Relaxed surfaces of OsRu3Si4 (Im-3m)

Miller indices refer to the conventional cell with roughly a = 5.8 Å. A slab's termination, or an adsorbate's site, needn't be the most stable one. Unless it was free, the lattice is the bulk crystal's, which may come from another functional.

A (110) slab (3 Os, 9 Ru and 12 Si atoms), relaxed in PBEsol with the first 8 atoms held:
24
Lattice="5.0507 0 0 -1.6836 4.7619 0 0 0 24.7298" pbc="T T F"
Ru 0 0 11.334
Si 2.525 0 11.334
Si -0.842 2.381 11.334
Os 1.684 2.381 11.334
Si 0.842 1.19 13.396
Ru 3.367 1.19 13.396
Ru 0 3.571 13.396
Si 2.525 3.571 13.396
Si 2.525 0 7.149
Si -0.842 2.381 7.149
Os 0 0 7.297
Ru 1.684 2.381 7.307
Si 0.842 1.19 9.235
Si 2.525 3.571 9.235
Ru 3.366 1.192 9.325
Ru 0.002 3.57 9.325
Os 0 0 15.417
Ru 1.684 2.381 15.4
Si 2.525 0 15.501
Si -0.842 2.381 15.501
Ru 3.356 1.198 17.431
Ru 0.011 3.563 17.431
Si 0.835 1.181 17.568
Si 2.532 3.581 17.568

A (100) slab (4 Os, 12 Ru and 16 Si atoms), relaxed in PBEsol:
32
Lattice="5.8321 0 0 0 5.8321 0 0 0 26.0842" pbc="T T F"
Si 4.376 1.456 7.531
Si 1.456 4.376 7.531
Os 0 0 8.742
Ru 2.916 0 8.738
Ru 0 2.916 8.738
Ru 2.916 2.916 8.717
Si 1.468 1.468 9.965
Si 4.364 4.364 9.965
Si 4.371 1.461 10.169
Si 1.461 4.371 10.169
Ru 0 0 11.609
Ru 2.916 0 11.604
Ru 0 2.916 11.604
Os 2.916 2.916 11.593
Si 1.456 1.456 13.006
Si 4.376 4.376 13.006
Si 4.372 1.46 13.078
Si 1.46 4.372 13.078
Os 0 0 14.492
Ru 2.916 0 14.48
Ru 0 2.916 14.48
Ru 2.916 2.916 14.475
Si 1.455 1.455 15.915
Si 4.377 4.377 15.915
Si 4.384 1.448 16.119
Si 1.448 4.384 16.119
Ru 2.916 0 17.347
Ru 0 2.916 17.347
Os 2.916 2.916 17.342
Ru 0 0 17.367
Si 1.46 1.46 18.554
Si 4.372 4.372 18.554

A (211) slab (5 Os, 15 Ru and 20 Si atoms), relaxed in PBEsol:
40
Lattice="5.0507 0 0 0 8.2478 0 0 0 26.3247" pbc="T T F"
Si 2.522 2.038 7.329
Ru 0.051 2.062 7.417
Si 0.797 4.134 8.385
Si 0.809 8.236 8.369
Os 3.326 0.044 8.527
Ru 3.306 4.067 8.511
Si 4.217 6.172 9.392
Si 4.175 2.065 9.608
Ru 1.633 6.191 9.578
Ru 1.636 2.066 9.73
Si 2.501 4.141 10.768
Os 5.029 4.151 10.813
Si 2.505 8.244 10.781
Ru 5.041 8.226 10.825
Si 0.839 6.191 11.919
Si 0.819 2.064 11.999
Ru 3.378 2.066 11.985
Ru 3.343 6.188 11.997
Os 1.684 0.003 13.162
Ru 1.684 4.125 13.162
Si 4.209 4.141 13.162
Si 4.209 8.239 13.162
Si 2.548 2.064 14.326
Ru 5.04 2.066 14.34
Ru 0.024 6.188 14.328
Si 2.528 6.191 14.406
Os 3.389 4.151 15.511
Si 0.863 8.244 15.544
Ru 3.377 8.226 15.5
Si 0.866 4.141 15.556
Ru 1.731 2.066 16.595
Si 4.243 2.065 16.716
Ru 1.734 6.191 16.747
Si 4.201 6.172 16.933
Os 0.042 0.044 17.797
Ru 0.061 4.067 17.814
Si 2.57 4.134 17.94
Si 2.559 8.236 17.956
Ru 3.316 2.062 18.907
Si 0.845 2.038 18.996

A (321) slab (7 Os, 21 Ru and 28 Si atoms), relaxed in PBEsol with the first 20 atoms held:
56
Lattice="5.0507 0 0 -1.6836 12.5987 0 0 0 25.3308" pbc="T T F"
Si 0.842 0.45 11.107
Ru 3.367 0.45 11.107
Ru 0 6.749 11.107
Si 2.525 6.749 11.107
Si 0.842 4.5 11.886
Ru 3.367 4.5 11.886
Os 0 10.799 11.886
Si 2.525 10.799 11.886
Ru 1.684 2.25 12.665
Si 4.209 2.25 12.665
Si 0.842 8.549 12.665
Ru 3.367 8.549 12.665
Ru 0 0 13.445
Si 2.525 0 13.445
Si -0.842 6.299 13.445
Os 1.684 6.299 13.445
Ru 0 4.05 14.224
Si 2.525 4.05 14.224
Si -0.842 10.349 14.224
Ru 1.684 10.349 14.224
Si -0.882 11.619 7.309
Os 1.658 11.62 7.413
Si 2.47 9.393 7.941
Si 0.837 3.131 8.093
Ru 3.36 3.06 8.136
Ru -0.045 9.397 8.114
Si 4.204 0.885 8.665
Si 0.804 7.155 8.711
Ru 1.632 0.872 8.794
Os 3.319 7.221 8.861
Si 4.192 4.957 9.353
Ru 1.625 4.97 9.559
Si 0.83 11.185 9.571
Ru 3.37 11.24 9.641
Si 2.532 2.714 10.33
Si -0.872 8.977 10.315
Os 0.015 2.69 10.386
Ru 1.665 9.004 10.388
Ru -0.022 8.112 14.939
Si 0.87 1.825 15.023
Os 3.387 1.797 14.953
Si 2.514 8.084 14.986
Ru 0.001 12.158 15.688
Ru 3.436 5.831 15.772
Si 2.535 12.208 15.776
Si 0.876 5.845 15.923
Ru 1.728 3.588 16.465
Os 3.398 9.923 16.531
Si 4.244 3.638 16.611
Si 0.827 9.908 16.688
Ru 0.05 1.392 17.23
Si -0.827 7.679 17.229
Ru 1.69 7.728 17.174
Si 2.58 1.398 17.369
Ru 1.671 11.773 17.928
Si -0.833 11.752 17.986
